Relaxed surfaces of AsSbGa2 (Pna21)

Miller indices refer to the conventional cell with roughly a = 7.2 Å, b = 8.3 Å, c = 6.8 Å. A slab's termination, or an adsorbate's site, needn't be the most stable one. Unless it was free, the lattice is the bulk crystal's, which may come from another functional.

A (100) slab with O added as an adsorbate (8 As, 16 Ga, 1 O and 8 Sb atoms), relaxed in r2SCAN+rVV10 with the first 24 atoms held:
33
Lattice="6.8314 0 0 0 8.2782 0 0 0 26.413" pbc="T T F"
Sb 3.294 5.156 5.639
As 3.35 1.044 5.807
Ga 5.703 5.277 6.472
Ga 5.579 0.945 6.575
Ga 2.622 7.32 7.024
Ga 2.812 3.023 7.171
Sb 0.113 3.095 7.186
As 0.08 7.266 7.153
Sb 3.452 7.243 9.53
Ga 6.097 7.163 9.513
As 3.46 3.097 9.566
Ga 5.924 3.19 9.666
Ga 2.519 5.072 10.657
As 0.053 5.181 10.732
Sb 0.057 1.029 10.813
Ga 2.702 1.126 10.833
Sb 3.473 5.168 13.1
Ga 6.117 5.265 13.08
As 3.469 1.041 13.181
Ga 5.935 0.933 13.256
Ga 2.508 7.329 14.247
As 0.044 7.236 14.347
Ga 2.681 3.024 14.4
Sb 0.037 3.104 14.383
Sb 3.663 6.921 16.63
As 3.483 2.974 16.723
Ga 6.33 7.077 16.756
Ga 6.011 3.112 16.889
Ga 2.179 4.893 17.315
Ga 2.163 1.219 17.749
As 6.816 5.093 18.129
O 3.259 8.121 18.133
Sb 6.524 0.96 18.328

A (100) slab with O added as an adsorbate (8 As, 16 Ga, 1 O and 8 Sb atoms), relaxed in r2SCAN+rVV10 with the first 24 atoms held:
33
Lattice="6.8314 0 0 0 8.2782 0 0 0 26.413" pbc="T T F"
Sb 3.294 5.156 5.639
As 3.35 1.044 5.807
Ga 5.703 5.277 6.472
Ga 5.579 0.945 6.575
Ga 2.622 7.32 7.024
Ga 2.812 3.023 7.171
Sb 0.113 3.095 7.186
As 0.08 7.266 7.153
Sb 3.452 7.243 9.53
Ga 6.097 7.163 9.513
As 3.46 3.097 9.566
Ga 5.924 3.19 9.666
Ga 2.519 5.072 10.657
As 0.053 5.181 10.732
Sb 0.057 1.029 10.813
Ga 2.702 1.126 10.833
Sb 3.473 5.168 13.1
Ga 6.117 5.265 13.08
As 3.469 1.041 13.181
Ga 5.935 0.933 13.256
Ga 2.508 7.329 14.247
As 0.044 7.236 14.347
Ga 2.681 3.024 14.4
Sb 0.037 3.104 14.383
Sb 3.637 7.283 16.637
As 3.455 3.094 16.75
Ga 5.974 2.954 16.886
Ga 0.013 6.826 16.875
O 1.94 6.263 17.099
Ga 2.312 1.085 17.351
Ga 1.781 4.522 17.687
Sb 6.752 0.813 18.265
As 6.383 4.845 18.359

A (100) slab with O added as an adsorbate (8 As, 16 Ga, 1 O and 8 Sb atoms), relaxed in r2SCAN+rVV10 with the first 24 atoms held:
33
Lattice="6.8314 0 0 0 8.2782 0 0 0 26.413" pbc="T T F"
Sb 3.294 5.156 5.639
As 3.35 1.044 5.807
Ga 5.703 5.277 6.472
Ga 5.579 0.945 6.575
Ga 2.622 7.32 7.024
Ga 2.812 3.023 7.171
Sb 0.113 3.095 7.186
As 0.08 7.266 7.153
Sb 3.452 7.243 9.53
Ga 6.097 7.163 9.513
As 3.46 3.097 9.566
Ga 5.924 3.19 9.666
Ga 2.519 5.072 10.657
As 0.053 5.181 10.732
Sb 0.057 1.029 10.813
Ga 2.702 1.126 10.833
Sb 3.473 5.168 13.1
Ga 6.117 5.265 13.08
As 3.469 1.041 13.181
Ga 5.935 0.933 13.256
Ga 2.508 7.329 14.247
As 0.044 7.236 14.347
Ga 2.681 3.024 14.4
Sb 0.037 3.104 14.383
As 3.619 3.449 16.687
Ga 6.206 7.228 16.745
Sb 3.52 7.435 16.67
Ga 6.125 3.286 16.901
Ga 2.19 5.33 17.256
Ga 2.075 1.005 17.793
O 3.09 2.469 18.084
As 0.008 5.276 18.126
Sb 6.437 1.057 18.351

A (100) slab with S added as an adsorbate (8 As, 16 Ga, 1 S and 8 Sb atoms), relaxed in r2SCAN+rVV10 with the first 24 atoms held:
33
Lattice="6.8314 0 0 0 8.2782 0 0 0 26.413" pbc="T T F"
Sb 3.294 5.156 5.639
As 3.35 1.044 5.807
Ga 5.703 5.277 6.472
Ga 5.579 0.945 6.575
Ga 2.622 7.32 7.024
Ga 2.812 3.023 7.171
Sb 0.113 3.095 7.186
As 0.08 7.266 7.153
Sb 3.452 7.243 9.53
Ga 6.097 7.163 9.513
As 3.46 3.097 9.566
Ga 5.924 3.19 9.666
Ga 2.519 5.072 10.657
As 0.053 5.181 10.732
Sb 0.057 1.029 10.813
Ga 2.702 1.126 10.833
Sb 3.473 5.168 13.1
Ga 6.117 5.265 13.08
As 3.469 1.041 13.181
Ga 5.935 0.933 13.256
Ga 2.508 7.329 14.247
As 0.044 7.236 14.347
Ga 2.681 3.024 14.4
Sb 0.037 3.104 14.383
As 3.495 3.134 16.745
Ga 6.189 7.121 16.725
Sb 3.502 7.207 16.688
Ga 5.996 3.316 16.857
Ga 2.187 5.073 17.412
Ga 3.169 1.114 18.118
Sb 6.801 1.087 18.079
As 6.779 5.222 18.159
S 4.878 1.031 19.639

A (100) slab with S added as an adsorbate (8 As, 16 Ga, 1 S and 8 Sb atoms), relaxed in r2SCAN+rVV10 with the first 24 atoms held:
33
Lattice="6.8314 0 0 0 8.2782 0 0 0 26.413" pbc="T T F"
Sb 3.294 5.156 5.639
As 3.35 1.044 5.807
Ga 5.703 5.277 6.472
Ga 5.579 0.945 6.575
Ga 2.622 7.32 7.024
Ga 2.812 3.023 7.171
Sb 0.113 3.095 7.186
As 0.08 7.266 7.153
Sb 3.452 7.243 9.53
Ga 6.097 7.163 9.513
As 3.46 3.097 9.566
Ga 5.924 3.19 9.666
Ga 2.519 5.072 10.657
As 0.053 5.181 10.732
Sb 0.057 1.029 10.813
Ga 2.702 1.126 10.833
Sb 3.473 5.168 13.1
Ga 6.117 5.265 13.08
As 3.469 1.041 13.181
Ga 5.935 0.933 13.256
Ga 2.508 7.329 14.247
As 0.044 7.236 14.347
Ga 2.681 3.024 14.4
Sb 0.037 3.104 14.383
As 3.497 3.064 16.746
Sb 3.524 7.259 16.698
Ga 6.175 7.323 16.722
Ga 5.975 2.949 16.871
Ga 2.315 1.118 17.533
As 0.056 5.12 17.52
Ga 2.475 5.072 17.627
Sb 6.753 0.979 18.433
S 1.196 5.14 19.482

A (100) slab (8 As, 16 Ga and 8 Sb atoms), relaxed in r2SCAN+rVV10 with the first 24 atoms held:
32
Lattice="6.8314 0 0 0 8.2782 0 0 0 26.413" pbc="T T F"
Sb 3.294 5.156 5.639
As 3.35 1.044 5.807
Ga 5.703 5.277 6.472
Ga 5.579 0.945 6.575
Ga 2.622 7.32 7.024
Ga 2.812 3.023 7.171
Sb 0.113 3.095 7.186
As 0.08 7.266 7.153
Sb 3.452 7.243 9.53
Ga 6.097 7.163 9.513
As 3.46 3.097 9.566
Ga 5.924 3.19 9.666
Ga 2.519 5.072 10.657
As 0.053 5.181 10.732
Sb 0.057 1.029 10.813
Ga 2.702 1.126 10.833
Sb 3.473 5.168 13.1
Ga 6.117 5.265 13.08
As 3.469 1.041 13.181
Ga 5.935 0.933 13.256
Ga 2.508 7.329 14.247
As 0.044 7.236 14.347
Ga 2.681 3.024 14.4
Sb 0.037 3.104 14.383
Sb 3.532 7.239 16.724
Ga 6.23 7.163 16.736
As 3.496 3.122 16.759
Ga 6.037 3.182 16.882
Ga 2.174 5.086 17.316
Ga 2.285 1.134 17.444
As 6.778 5.182 18.087
Sb 6.705 1.02 18.269
